Relaxed structures: I4/mmm In(001) on Pm-3m TmTl(100)

5 cells of In(001) on 4 of TmTl(100), with [2-10] along [010]; the film is strained by +0.3% and +0.3% in the plane and −0.3% along its normal. The learned potential PET-MAD placed the film on the substrate, for up to three pairs of terminations. DFT then relaxed up to 6 Å on each side of the interface, with the rest of the substrate held and the rest of the film rigid, and the same atoms of each slab alone.

The interface (In25Tl16Tm16), relaxed in r2SCAN+rVV10:
57
Lattice="7.4147 0 0 0 7.4147 0 0 0 38.4" pbc="T T F"
Tl 1.855 1.851 6.623
Tl 5.562 1.851 6.623
Tl 1.855 5.558 6.623
Tl 5.562 5.558 6.623
Tm 0.001 0 8.382
Tm 3.708 0 8.382
Tm 0.001 3.707 8.382
Tm 3.708 3.707 8.382
Tl 1.86 1.858 10.251
Tl 5.568 1.858 10.251
Tl 1.86 5.565 10.251
Tl 5.568 5.565 10.251
Tm 0 0 12.212
Tm 3.707 0 12.212
Tm 0 3.707 12.212
Tm 3.707 3.707 12.212
Tl 1.854 1.854 14.066
Tl 5.561 1.854 14.066
Tl 1.854 5.561 14.066
Tl 5.561 5.561 14.066
Tm 3.704 3.707 16.05
Tm 3.705 -0.001 16.12
Tm 7.412 -0.001 16.072
Tm 7.413 3.708 16.115
Tl 1.861 1.876 18.005
Tl 5.56 1.861 18.005
Tl 5.544 5.537 18.005
Tl 1.847 5.552 18.006
Tm 7.409 7.413 19.947
Tm 3.703 3.708 20.007
Tm 3.701 0.004 20.115
Tm 7.408 3.71 20.165
In 1.824 1.799 21.893
In 5.567 1.804 21.897
In 1.849 5.611 21.897
In 5.565 5.628 21.897
In 7.398 3.727 23.693
In 3.692 0.026 23.789
In 6.218 1.268 25.049
In 2.475 2.581 25.013
In 4.9 4.881 25.012
In 1.151 6.204 25.027
In 1.44 0.752 27.533
In 4.405 2.235 27.533
In 7.371 3.718 27.533
In 2.922 5.201 27.533
In 5.888 6.684 27.533
In 3.665 0.005 29.882
In 6.631 1.488 29.882
In 2.182 2.971 29.882
In 5.148 4.454 29.882
In 0.699 5.937 29.882
In 1.441 0.751 32.232
In 4.407 2.234 32.232
In 7.373 3.717 32.232
In 2.924 5.2 32.232
In 5.89 6.683 32.232

The strained slab of I4/mmm In(001) alone (In25), relaxed in r2SCAN+rVV10:
25
Lattice="7.4147 0 0 0 7.4147 0 0 0 22.4" pbc="T T F"
In 1.424 0.771 6.428
In 4.386 2.255 6.44
In 7.355 3.737 6.43
In 2.903 5.22 6.431
In 5.864 6.704 6.429
In 3.64 0.027 8.834
In 6.61 1.51 8.826
In 2.157 2.995 8.831
In 5.126 4.479 8.83
In 0.672 5.963 8.827
In 1.41 0.775 11.196
In 4.376 2.258 11.196
In 7.342 3.741 11.196
In 2.893 5.224 11.196
In 5.859 6.707 11.196
In 3.636 0.028 13.545
In 6.601 1.511 13.545
In 2.153 2.994 13.545
In 5.119 4.477 13.545
In 0.67 5.96 13.545
In 1.411 0.774 15.895
In 4.377 2.257 15.895
In 7.343 3.74 15.895
In 2.894 5.223 15.895
In 5.86 6.705 15.895

The interface (In25Tl16Tm16), relaxed in r2SCAN+rVV10:
57
Lattice="7.4147 0 0 0 7.4147 0 0 0 38.4" pbc="T T F"
Tm 3.702 3.7 6.6
Tm 7.409 3.7 6.6
Tm 3.702 7.407 6.6
Tm 7.409 7.407 6.6
Tl 1.853 1.853 8.385
Tl 5.56 1.853 8.385
Tl 1.853 5.56 8.385
Tl 5.56 5.56 8.385
Tm 3.705 3.706 10.426
Tm 7.412 3.706 10.426
Tm 3.705 7.413 10.426
Tm 7.412 7.413 10.426
Tl 1.854 1.854 12.349
Tl 5.561 1.854 12.349
Tl 1.854 5.561 12.349
Tl 5.561 5.561 12.349
Tm 0 0 14.203
Tm 3.707 0 14.203
Tm 0 3.707 14.203
Tm 3.707 3.707 14.203
Tl 5.549 1.835 16.103
Tl 1.888 1.858 16.1
Tl 1.867 5.581 16.102
Tl 5.529 5.558 16.1
Tm 0 0.001 18.042
Tm 0.001 3.708 18.031
Tm 3.708 3.708 18.111
Tm 3.707 7.414 18.154
Tl 1.772 1.814 19.897
Tl 5.57 1.898 19.928
Tl 1.844 5.516 19.93
Tl 5.645 5.602 19.899
In 3.699 7.411 22.11
In 2.235 3.027 22.63
In 5.16 4.381 22.625
In 6.735 1.477 22.687
In 0.661 5.936 22.686
In 4.399 2.199 25.041
In 2.991 5.226 25.04
In 5.873 6.711 25.045
In 1.514 0.713 25.058
In 7.405 3.708 25.16
In 6.698 1.381 27.734
In 2.249 2.864 27.734
In 5.215 4.347 27.734
In 0.766 5.83 27.734
In 3.732 7.313 27.734
In 1.509 0.635 30.083
In 4.475 2.118 30.083
In 0.026 3.6 30.083
In 2.992 5.083 30.083
In 5.958 6.566 30.083
In 6.699 1.38 32.433
In 2.251 2.863 32.433
In 5.216 4.346 32.433
In 0.768 5.829 32.433
In 3.734 7.312 32.433
